Relaxed structures from a DFT study of Cl on O's site in a stack of orthorhombic Hf0.5Zr0.5O2 between W(001) electrodes

They can include metastable forms and reference structures, such as a clean host or a free molecule. Learned potentials proposed many of the starting structures, and made any amorphous part.

A periodic cell (ClHf30O119W78Zr30), relaxed in r2SCAN:
258
Lattice="11.3919 0 0 0.3881 11.6729 0 0.2704 -0.4301 26.0584" pbc="T T T"
W 8.282 4.225 0.047
W 10.199 6.918 0.019
W 9.473 11.441 0.048
W 10.854 2.405 0.075
W 3.962 3.296 0.086
W 11.259 0.196 1.45
W 8.668 2.007 1.42
W 10.542 4.701 1.429
W 9.795 9.163 1.427
W 2.788 10.045 1.421
W 7.23 10.964 1.426
W 4.222 1.11 1.549
W 1.698 2.906 1.461
W 6.137 3.799 1.455
W 3.586 5.548 1.507
W 7.971 6.506 1.452
W 0.983 7.406 1.455
W 5.419 8.323 1.487
W 5.01 10.515 3.049
W 2.063 0.655 3.096
W 6.469 1.554 3.052
W 10.891 2.46 3.089
W 3.904 3.357 3.135
W 8.326 4.253 3.089
W 1.331 5.126 3.06
W 5.774 6.055 3.083
W 10.164 6.941 3.07
W 3.194 7.817 3.056
W 7.606 8.734 3.08
W 0.615 9.621 3.083
W 9.443 11.408 3.072
W 7.228 10.98 4.543
W 11.266 0.216 4.594
W 4.27 1.108 4.616
W 8.68 1.997 4.571
W 1.718 2.906 4.614
W 6.116 3.808 4.599
W 10.513 4.703 4.606
W 3.548 5.593 4.645
W 7.951 6.506 4.635
W 0.978 7.38 4.603
W 5.399 8.288 4.617
W 9.812 9.169 4.625
W 2.812 10.083 4.576
W 6.506 1.587 6.196
W 10.885 2.467 6.199
W 8.279 4.236 6.204
W 1.286 5.088 6.202
W 10.169 6.925 6.207
W 3.15 7.839 6.177
W 0.66 9.657 6.203
W 4.997 10.515 6.173
W 9.433 11.402 6.169
W 2.068 0.646 6.275
W 3.913 3.397 6.279
W 5.769 6.036 6.251
W 7.635 8.773 6.262
W 7.193 11.019 7.485
W 4.325 1.135 7.617
W 11.093 0.178 7.673
W 8.889 1.991 7.687
W 1.693 2.889 7.67
W 6.155 3.873 7.658
W 0.893 7.387 7.697
W 5.38 8.259 7.703
W 2.86 10.036 7.677
W 10.271 4.738 7.787
W 3.375 5.717 7.793
W 8.063 6.582 7.829
W 10.138 9.097 7.884
O 4.251 7.142 9.134
O 9.846 0.997 9.327
O 1.904 6.177 9.279
O 7.246 11.073 9.401
O 4.416 0.908 9.621
O 0.872 2.469 9.622
Hf 5.932 6.108 9.649
O 3.067 10.342 9.649
O 10.917 4.778 9.728
O 9.632 9.693 9.738
Hf 2.338 0.735 9.787
Hf 7.656 9.095 9.85
Cl 5.69 3.621 10.047
Hf 6.369 1.163 10.316
Hf 10.202 2.842 10.335
Hf 1.691 4.31 10.308
Hf 9.041 6.097 10.424
Hf 4.29 8.894 10.378
Hf 10.957 11.096 10.53
Hf 0.968 7.507 10.586
O 6.105 9.236 11.32
O 1.053 -0.109 11.373
O 7.885 2.206 11.437
O 3.365 4.467 11.448
O 11.759 9.26 11.424
O 2.584 1.962 11.494
O 7.299 5.821 11.535
O 4.944 6.94 11.486
O 10.607 6.897 11.477
O 9.329 4.347 11.557
O 2.681 8.135 11.58
O 8.388 8.128 11.616
O 7.423 11.424 11.686
O 10.364 1.315 11.821
O 0.422 3.522 11.899
O 1.405 5.912 11.891
O 5.235 1.355 12.14
O 3.937 10.429 12.057
O 9.856 10.625 12.253
Zr 0.918 1.624 12.708
Zr 3.395 6.176 12.669
Zr 6.548 7.557 12.661
Zr 2.069 9.936 12.708
Zr 8.488 0.666 12.81
Zr 4.058 2.896 12.751
Zr 7.593 3.968 12.804
O 5.632 4.208 12.844
Zr 10.099 8.665 12.774
Zr 5.742 11.006 12.813
Zr 11.024 5.173 12.894
O 1.044 -0.094 13.963
O 2.572 2.051 14.036
O 9.44 4.451 14.044
O 3.338 4.581 14.05
O 5.044 6.716 14.01
O 10.42 6.931 13.996
O 0.54 9.074 13.996
O 5.928 9.207 13.953
O 7.888 2.295 14.075
O 7.472 11.411 14.151
O 2.579 7.253 14.388
O 7.786 7.537 14.369
O 11.522 2.635 14.476
O 4.629 0.165 14.635
O 9.755 0.587 14.575
O 0.759 5.216 14.617
O 9.501 9.521 14.612
O 3.18 9.849 14.574
O 7.133 4.914 14.737
O 5.089 2.78 14.846
Hf 5.167 4.811 15.221
Hf 2.72 0.178 15.322
Hf 9.659 2.562 15.325
Hf 1.88 3.614 15.333
Hf 8.774 6.019 15.334
Hf 0.726 7.257 15.294
Hf 4.275 8.268 15.273
Hf 7.571 9.568 15.299
Hf 11.194 10.659 15.257
Hf 6.303 1.3 15.403
O 10.34 6.733 16.495
O 5.805 9.041 16.521
O 1.321 11.375 16.543
O 2.486 1.873 16.561
O 7.863 2.064 16.606
O 9.411 4.241 16.576
O 3.38 4.404 16.575
O 4.935 6.543 16.564
O 11.847 8.904 16.619
O 7.322 11.194 16.61
O 3.144 8.299 17.03
O 8.247 8.578 16.999
O 10.064 10.659 16.985
O 10.322 1.632 17.052
O 0.738 3.619 17.084
O 1.37 6.302 17.073
O 3.733 10.948 17.112
O 5.229 1.29 17.192
O 5.828 3.996 17.16
O 7.701 6.005 17.173
Zr 8.628 0.489 17.835
Zr 11.018 5.166 17.768
Zr 3.247 6.287 17.846
Zr 10.095 8.662 17.816
Zr 0.809 1.556 17.866
Zr 4.123 2.864 17.862
Zr 7.705 3.957 17.874
Zr 6.536 7.522 17.851
Zr 2.059 9.828 17.895
Zr 5.621 10.956 17.868
O 10.426 6.943 18.97
O 7.058 -0.197 19.106
O 1.154 -0.093 19.125
O 2.593 2.127 19.118
O 9.547 4.426 19.138
O 3.522 4.62 19.114
O 5.952 9.289 19.118
O 7.987 2.286 19.183
O 5.09 6.809 19.226
O 0.572 9.129 19.35
O 9.463 9.761 19.433
O 9.808 0.584 19.506
O 11.535 2.567 19.6
O 0.854 5.226 19.554
O 2.668 7.277 19.643
O 7.846 7.652 19.57
O 3.352 9.819 19.62
O 4.681 0.263 19.658
O 5.269 2.881 19.716
O 7.09 4.925 19.712
Hf 0.695 7.184 20.222
Hf 1.814 3.61 20.348
Hf 8.854 6.071 20.311
Hf 7.615 9.657 20.256
Hf 2.822 0.057 20.438
Hf 6.44 1.319 20.423
Hf 9.652 2.557 20.409
Hf 5.148 4.965 20.365
Hf 11.142 10.738 20.547
Hf 4.359 8.319 20.582
O 10.427 6.69 21.431
O 7.565 11.177 21.607
O 2.542 1.817 21.652
O 9.474 4.312 21.736
O 3.286 4.428 21.658
O 6.176 8.924 21.718
O 1.472 11.203 21.693
O 7.944 2.206 21.778
O 10.297 1.034 21.877
O 4.869 6.506 21.864
O 10.411 9.563 21.923
O 0.588 3.429 22.042
O 5.783 3.901 22.047
O 7.706 6.273 22.034
O 1.333 6.455 22.002
O 5.282 1.197 22.128
O 4.1 10.822 22.122
O 3.142 8.284 22.264
Zr 4.163 2.778 22.567
Zr 0.779 1.351 22.747
Zr 7.608 4.309 22.714
Zr 11.192 5.311 22.772
Zr 3.074 6.288 23.025
Zr 6.028 10.966 22.976
Zr 6.426 7.418 23.324
Zr 8.883 1.232 23.497
Zr 2.864 9.889 23.6
Zr 10.202 8.936 23.893
O 6.959 0.649 24.038
O 1.522 5.061 24.004
O 8.045 8.487 23.971
O 0.933 9.222 24.018
O 1.924 0.3 24.104
O 6.593 5.438 24.135
O 10.37 6.645 24.101
O 5.186 9.391 24.12
O 9.77 11.005 24.101
O 10.851 1.902 24.206
O 8.489 3.261 24.209
O 3.806 3.356 24.346
W 6.438 0.825 25.907
W 1.746 5.03 25.913
W 5.156 10.231 25.924
W 2.431 0.115 26.028
W 5.992 5.832 25.956
W 3.629 7.132 25.977
W 7.816 8.28 26.027
W 0.909 9.207 26.033

A periodic cell (ClHf30O119W78Zr30), relaxed in r2SCAN:
258
Lattice="11.3919 0 0 0.3881 11.6729 0 0.2704 -0.4301 26.0584" pbc="T T T"
W 8.282 4.146 0.049
W 10.173 6.866 0.029
W 9.463 11.365 0.039
W 10.854 2.328 0.068
W 3.953 3.22 0.09
W 11.255 0.111 1.442
W 8.664 1.924 1.416
W 10.543 4.623 1.404
W 7.964 6.422 1.448
W 9.794 9.084 1.432
W 2.791 9.965 1.428
W 7.228 10.879 1.423
W 1.696 2.819 1.466
W 6.131 3.713 1.47
W 3.581 5.468 1.508
W 0.974 7.325 1.454
W 5.415 8.239 1.505
W 4.223 1.029 1.551
W 6.468 1.46 3.049
W 1.331 5.046 3.049
W 2.063 0.557 3.096
W 10.882 2.365 3.073
W 3.903 3.266 3.126
W 8.319 4.165 3.079
W 5.764 5.959 3.072
W 10.154 6.851 3.081
W 3.19 7.731 3.065
W 7.598 8.641 3.08
W 0.618 9.533 3.089
W 5.011 10.426 3.058
W 9.441 11.314 3.068
W 7.225 10.88 4.542
W 11.274 0.121 4.586
W 4.261 1.002 4.612
W 8.684 1.886 4.565
W 1.722 2.812 4.617
W 6.099 3.704 4.64
W 10.52 4.608 4.555
W 3.532 5.498 4.643
W 7.957 6.431 4.625
W 0.968 7.296 4.611
W 9.815 9.081 4.629
W 2.823 9.983 4.591
W 5.389 8.163 4.655
W 8.329 4.159 6.124
W 9.454 11.274 6.147
W 6.489 1.476 6.189
W 10.877 2.383 6.18
W 3.881 3.284 6.25
W 1.263 5.009 6.19
W 5.741 5.886 6.195
W 3.144 7.735 6.209
W 0.669 9.565 6.225
W 5.006 10.386 6.194
W 2.063 0.546 6.277
W 10.129 6.822 6.251
W 7.611 8.693 6.26
W 7.244 10.963 7.487
W 4.309 0.991 7.582
W 11.128 0.106 7.655
W 8.777 1.776 7.695
W 1.681 2.822 7.668
W 10.412 4.622 7.663
W 0.892 7.263 7.693
W 2.901 9.929 7.698
W 3.326 5.603 7.767
W 7.819 6.576 7.845
W 5.37 7.838 7.822
W 10.123 9.049 7.898
W 7.631 3.976 8.506
Cl 5.357 3.471 9.217
O 9.856 0.879 9.284
O 1.837 6.137 9.298
O 4.38 6.796 9.301
O 7.164 10.964 9.404
O 4.422 0.804 9.587
O 0.817 2.421 9.62
Hf 2.348 0.728 9.749
O 10.89 4.696 9.731
O 3.105 10.305 9.664
O 9.679 9.689 9.795
Hf 7.735 9.102 9.979
Hf 6.417 1.147 10.196
Hf 9.911 2.834 10.218
Hf 9.082 5.833 10.228
Hf 1.644 4.243 10.312
Hf 5.811 5.626 10.377
Hf 4.278 8.825 10.38
Hf 0.902 7.507 10.573
Hf 11.014 11.135 10.566
O 3.456 4.674 11.307
O 6.062 9.265 11.283
O 1.113 -0.053 11.378
O 2.631 2.129 11.376
O 7.929 2.233 11.392
O 10.493 6.931 11.438
O 11.803 9.284 11.427
O 2.672 8.141 11.559
O 7.497 11.463 11.645
O 9.448 4.325 11.715
O 7.5 6.05 11.711
O 4.977 7.012 11.678
O 10.387 1.393 11.779
O 1.369 5.991 11.918
O 8.318 8.525 11.933
O 5.258 1.412 12.021
O 0.578 3.625 12.045
O 5.81 4.196 12.013
O 3.951 10.442 12.079
O 10.009 10.726 12.332
Zr 4.127 3.006 12.583
Zr 0.946 1.713 12.656
Zr 3.303 6.304 12.731
Zr 2.09 9.991 12.714
Zr 8.537 0.715 12.799
Zr 7.669 3.996 12.763
Zr 6.603 7.678 12.817
Zr 10.137 8.721 12.782
Zr 5.773 11.081 12.751
Zr 10.998 5.253 12.885
O 1.07 -0.024 13.946
O 2.632 2.141 13.955
O 7.978 2.37 14.045
O 3.464 4.642 13.968
O 10.406 7 14.013
O 0.571 9.133 14.024
O 5.953 9.336 13.982
O 7.093 -0.155 14.129
O 9.486 4.517 14.148
O 5.017 6.807 14.117
O 2.562 7.336 14.428
O 11.561 2.639 14.505
O 5.304 2.974 14.514
O 7.05 5.039 14.527
O 4.635 0.296 14.561
O 9.762 0.65 14.606
O 0.809 5.287 14.615
O 7.735 7.625 14.562
O 9.514 9.58 14.643
O 3.197 9.921 14.589
Hf 2.74 0.263 15.282
Hf 6.31 1.412 15.329
Hf 9.697 2.627 15.334
Hf 1.885 3.663 15.274
Hf 5.154 4.943 15.301
Hf 0.696 7.315 15.313
Hf 4.266 8.368 15.331
Hf 7.602 9.66 15.33
Hf 11.201 10.723 15.251
Hf 8.748 6.05 15.356
O 0.931 -0.218 16.533
O 2.488 1.941 16.522
O 3.383 4.445 16.534
O 10.314 6.782 16.508
O 5.802 9.122 16.543
O 7.855 2.129 16.585
O 9.375 4.294 16.618
O 11.845 8.966 16.631
O 7.322 11.291 16.6
O 4.914 6.617 16.65
O 0.728 3.68 17.039
O 10.07 10.719 17
O 5.181 1.379 17.075
O 10.31 1.701 17.084
O 5.831 4.015 17.085
O 7.637 6.041 17.138
O 1.35 6.366 17.099
O 3.128 8.366 17.064
O 8.227 8.679 17.078
O 3.736 11.013 17.084
Zr 8.621 0.553 17.819
Zr 0.815 1.617 17.836
Zr 11.011 5.207 17.78
Zr 10.097 8.722 17.832
Zr 5.621 11.03 17.84
Zr 4.107 2.914 17.866
Zr 7.696 3.99 17.889
Zr 3.208 6.366 17.899
Zr 6.523 7.59 17.873
Zr 2.039 9.911 17.883
O 10.414 6.991 18.986
O 7.049 -0.139 19.101
O 1.159 -0.028 19.121
O 2.571 2.208 19.092
O 3.539 4.679 19.105
O 5.936 9.365 19.118
O 7.986 2.331 19.184
O 9.533 4.473 19.153
O 5.08 6.885 19.276
O 0.568 9.178 19.345
O 9.788 0.616 19.511
O 9.461 9.794 19.464
O 4.656 0.341 19.608
O 11.519 2.621 19.57
O 0.849 5.273 19.562
O 7.826 7.683 19.589
O 3.338 9.852 19.602
O 5.284 2.923 19.674
O 7.064 4.977 19.682
O 2.645 7.317 19.681
Hf 7.601 9.691 20.247
Hf 8.835 6.099 20.325
Hf 0.663 7.239 20.251
Hf 2.821 0.07 20.434
Hf 6.437 1.357 20.421
Hf 9.66 2.568 20.41
Hf 1.788 3.647 20.354
Hf 5.143 5.02 20.376
Hf 4.341 8.384 20.615
Hf 11.125 10.764 20.56
O 10.404 6.703 21.448
O 2.533 1.828 21.637
O 7.565 11.196 21.608
O 9.461 4.318 21.743
O 3.278 4.442 21.655
O 6.187 8.934 21.722
O 1.479 11.206 21.691
O 7.94 2.201 21.776
O 10.299 1.017 21.872
O 4.854 6.522 21.896
O 10.456 9.542 21.925
O 0.56 3.414 22.029
O 5.783 3.895 22.021
O 7.677 6.256 22.034
O 1.31 6.453 22.012
O 5.257 1.189 22.109
O 4.107 10.777 22.079
O 3.111 8.283 22.274
Zr 4.155 2.783 22.549
Zr 7.604 4.289 22.722
Zr 0.782 1.339 22.751
Zr 11.176 5.302 22.776
Zr 3.051 6.289 23.033
Zr 6.023 10.952 22.97
Zr 6.408 7.401 23.332
Zr 8.868 1.19 23.492
Zr 2.845 9.883 23.602
Zr 10.203 8.892 23.896
O 6.938 0.631 24.035
O 1.514 5.023 23.993
O 8.047 8.438 23.977
O 0.933 9.188 24.017
O 1.933 0.285 24.1
O 6.573 5.407 24.128
O 10.35 6.606 24.104
O 5.189 9.359 24.104
O 9.745 10.961 24.09
O 10.835 1.856 24.203
O 8.481 3.219 24.204
O 3.791 3.271 24.347
W 6.435 0.755 25.918
W 1.76 4.962 25.9
W 5.155 10.162 25.923
W 2.435 0.048 26.033
W 5.98 5.774 25.951
W 3.616 7.063 25.987
W 7.82 8.199 26.023
W 0.914 9.141 26.031
